Relaxed point defects in Nb4O5 (P42/nmc)

Each is one defect in a periodic cell, named by the atoms that it adds and removes. Nearby atoms may have rearranged, and its site needn't be the most stable one. Unless it was free, the lattice is the bulk crystal's, which may come from another functional.

One interstitial Br atom (BrNb32O40, net moment 1.3 μB), relaxed in r2SCAN with the lattice free:
73
Lattice="0.0001 -0.0004 -9.76 -6.6341 6.7639 4.8803 6.6345 6.764 -4.8798" pbc="T T T"
O 6.441 6.949 -13.454
Nb 3.739 5.135 -12.349
Nb 3.083 8.465 -11.938
O 3.152 3.623 -11.004
O 3.187 6.577 -10.959
Nb 5.078 6.422 -9.995
Nb 1.687 3.12 -9.625
Nb 1.687 7.106 -9.585
Nb 1.687 9.824 -9.585
O 1.689 5.082 -8.697
O -0.191 3.219 -8.574
O -0.242 7.041 -8.566
O 3.618 7.042 -8.567
O -0.244 9.888 -8.567
O 6.485 6.912 -8.539
Nb -0.24 5.15 -7.569
Nb 3.612 5.151 -7.571
Nb -0.239 11.78 -7.571
Nb -2.895 5.032 -7.467
Nb 0.292 1.702 -7.411
Nb 0.325 8.464 -7.155
Nb 3.047 8.466 -7.155
O -1.497 1.693 -6.165
O -3.446 3.587 -6.078
O 0.325 3.823 -6.114
O 3.047 3.828 -6.114
O -3.483 6.545 -6.122
O 0.287 6.583 -6.124
O 3.085 6.582 -6.125
O -1.631 8.469 -6.101
O 0.287 10.348 -6.126
O 3.086 10.347 -6.125
O 0.326 13.102 -6.114
Nb -1.557 3.75 -5.111
Nb -1.594 6.46 -5.117
Nb 4.967 6.467 -5.12
Nb -1.594 10.463 -5.12
Nb -4.948 7.046 -4.745
Nb 1.686 7.173 -4.656
Nb 1.687 9.76 -4.656
Nb 1.685 3.961 -4.494
O -4.951 5.084 -3.817
O -3.019 3.125 -3.686
O -0.15 3.253 -3.657
O -3.07 6.947 -3.694
O -0.239 7.05 -3.65
O 3.613 7.05 -3.651
O -0.24 9.881 -3.651
O -3.068 9.982 -3.694
O 1.687 5.331 -3.159
O 1.686 11.599 -3.155
Nb -3.02 5.016 -2.689
Nb -0.366 5.135 -2.588
Nb -0.365 11.796 -2.589
Nb -3.553 8.464 -2.532
Nb 0.347 1.702 -2.235
Nb 0.291 8.465 -2.178
O -1.764 8.473 -1.285
O -1.63 1.697 -1.221
O 0.221 3.622 -1.242
O -3.585 6.341 -1.234
O 0.185 6.579 -1.198
O 0.186 10.353 -1.199
Br -4.946 8.464 -0.442
Nb -1.667 3.706 -0.236
Nb -1.704 6.416 -0.231
Nb -1.705 10.509 -0.235
Nb -4.946 6.202 0.385
O -3.022 3.118 1.23
O -3.112 6.912 1.223
O -3.111 10.019 1.221
Nb -3.608 8.465 2.645
O -6.413 6.544 3.637
